Relaxed point defects in MoCr7 (R-3m)

Each is one defect in a periodic cell, named by the atoms that it adds and removes. Nearby atoms may have rearranged, and its site needn't be the most stable one. Unless it was free, the lattice is the bulk crystal's, which may come from another functional.

One Mo vacancy (Cr56Mo7), relaxed in PBEsol:
63
Lattice="0 9.3368 3.3124 8.0859 -4.6684 3.3124 8.0859 4.6684 -3.3124" pbc="T T T"
Cr 6.095 3.519 -1.262
Cr 10.077 3.519 -1.262
Cr 8.086 6.968 -1.262
Cr 8.086 2.41 -0.453
Cr 6.13 5.798 -0.453
Cr 10.042 5.798 -0.453
Cr 4.05 2.338 -0.448
Cr 12.122 2.338 -0.448
Cr 8.086 9.329 -0.448
Cr 2.013 1.162 0.421
Cr 6.045 1.184 0.395
Cr 10.127 1.184 0.395
Cr 14.159 1.162 0.421
Cr 4.048 4.643 0.395
Cr 12.124 4.643 0.395
Cr 8.086 4.668 0.387
Cr 6.089 8.178 0.395
Cr 10.083 8.178 0.395
Cr 8.086 11.681 0.421
Cr 4.039 -0.027 1.232
Cr 12.132 -0.027 1.232
Cr 1.996 3.512 1.232
Cr 6.1 3.522 1.22
Cr 10.072 3.522 1.22
Cr 14.176 3.512 1.232
Cr 8.086 6.961 1.22
Cr 6.042 10.521 1.232
Cr 10.129 10.521 1.232
Mo 8.086 0.004 1.276
Mo 4.046 7.001 1.276
Mo 12.126 7.001 1.276
Mo 4.047 2.337 2.035
Mo 12.124 2.337 2.035
Mo 8.086 9.332 2.035
Cr 6.035 -1.179 2.08
Cr 10.136 -1.179 2.08
Cr 8.086 2.37 2.083
Cr 1.996 5.816 2.08
Cr 6.096 5.818 2.083
Cr 10.076 5.818 2.083
Cr 14.176 5.816 2.08
Cr 4.047 9.368 2.08
Cr 12.125 9.368 2.08
Cr 8.086 -2.337 2.949
Cr 6.086 1.16 2.915
Cr 10.086 1.16 2.915
Cr 4.048 4.69 2.915
Cr 8.086 4.668 2.882
Cr 12.124 4.69 2.915
Cr 2.019 8.171 2.949
Cr 6.048 8.155 2.915
Cr 10.124 8.155 2.915
Cr 14.153 8.171 2.949
Cr 6.098 3.52 3.725
Cr 10.074 3.52 3.725
Cr 8.086 6.964 3.725
Cr 8.086 0.003 3.762
Cr 4.045 7.001 3.762
Cr 12.126 7.001 3.762
Cr 8.086 2.319 4.557
Cr 6.052 5.843 4.557
Cr 10.12 5.843 4.557
Mo 8.086 4.668 5.479

One Cr vacancy (Cr55Mo8), relaxed in PBEsol:
63
Lattice="0 9.3368 3.3124 8.0859 -4.6684 3.3124 8.0859 4.6684 -3.3124" pbc="T T T"
Mo 8.092 4.676 -2.042
Cr 6.042 3.498 -1.241
Cr 10.141 3.487 -1.234
Cr 8.09 7.037 -1.235
Cr 4.022 2.346 -0.454
Cr 8.135 2.349 -0.386
Cr 12.132 2.326 -0.442
Cr 6.089 5.827 -0.404
Cr 10.088 5.828 -0.397
Cr 8.094 9.332 -0.449
Mo 6.134 1.127 0.449
Cr 2.043 1.182 0.394
Cr 10.095 1.156 0.422
Cr 14.13 1.173 0.4
Cr 4.041 4.642 0.394
Cr 12.129 4.641 0.404
Cr 8.094 4.677 0.447
Cr 6.098 8.179 0.401
Cr 10.085 8.183 0.4
Cr 8.095 11.637 0.401
Cr 4.026 -0.047 1.245
Cr 12.126 -0.029 1.23
Cr 1.987 3.521 1.216
Cr 6.096 3.539 1.245
Cr 10.089 3.516 1.237
Cr 14.187 3.511 1.225
Cr 8.094 6.978 1.234
Cr 6.059 10.507 1.211
Cr 10.133 10.509 1.234
Mo 4.039 6.994 1.27
Mo 12.13 7.002 1.283
Mo 4.033 2.34 2.044
Mo 12.132 2.331 2.033
Cr 6.082 -1.191 2.08
Cr 10.081 -1.152 2.05
Cr 8.115 2.331 2.08
Cr 1.994 5.815 2.078
Cr 6.094 5.814 2.078
Cr 10.084 5.818 2.082
Cr 14.184 5.816 2.084
Mo 8.117 9.319 2.114
Cr 4.034 9.358 2.072
Cr 12.133 9.366 2.082
Cr 8.086 -2.26 2.859
Cr 6.127 1.131 2.923
Cr 10.043 1.13 2.859
Cr 4.04 4.688 2.915
Cr 8.094 4.669 2.871
Cr 12.133 4.686 2.914
Cr 6.077 8.12 2.927
Cr 2.041 8.153 2.909
Cr 10.108 8.17 2.947
Cr 14.137 8.158 2.914
Cr 8.089 -0.002 3.695
Cr 6.089 3.515 3.716
Cr 10.092 3.516 3.712
Cr 8.089 7.019 3.734
Cr 4.04 6.991 3.76
Cr 12.134 7 3.761
Cr 8.095 2.298 4.538
Cr 6.042 5.844 4.549
Cr 10.131 5.853 4.543
Mo 8.09 4.667 5.346
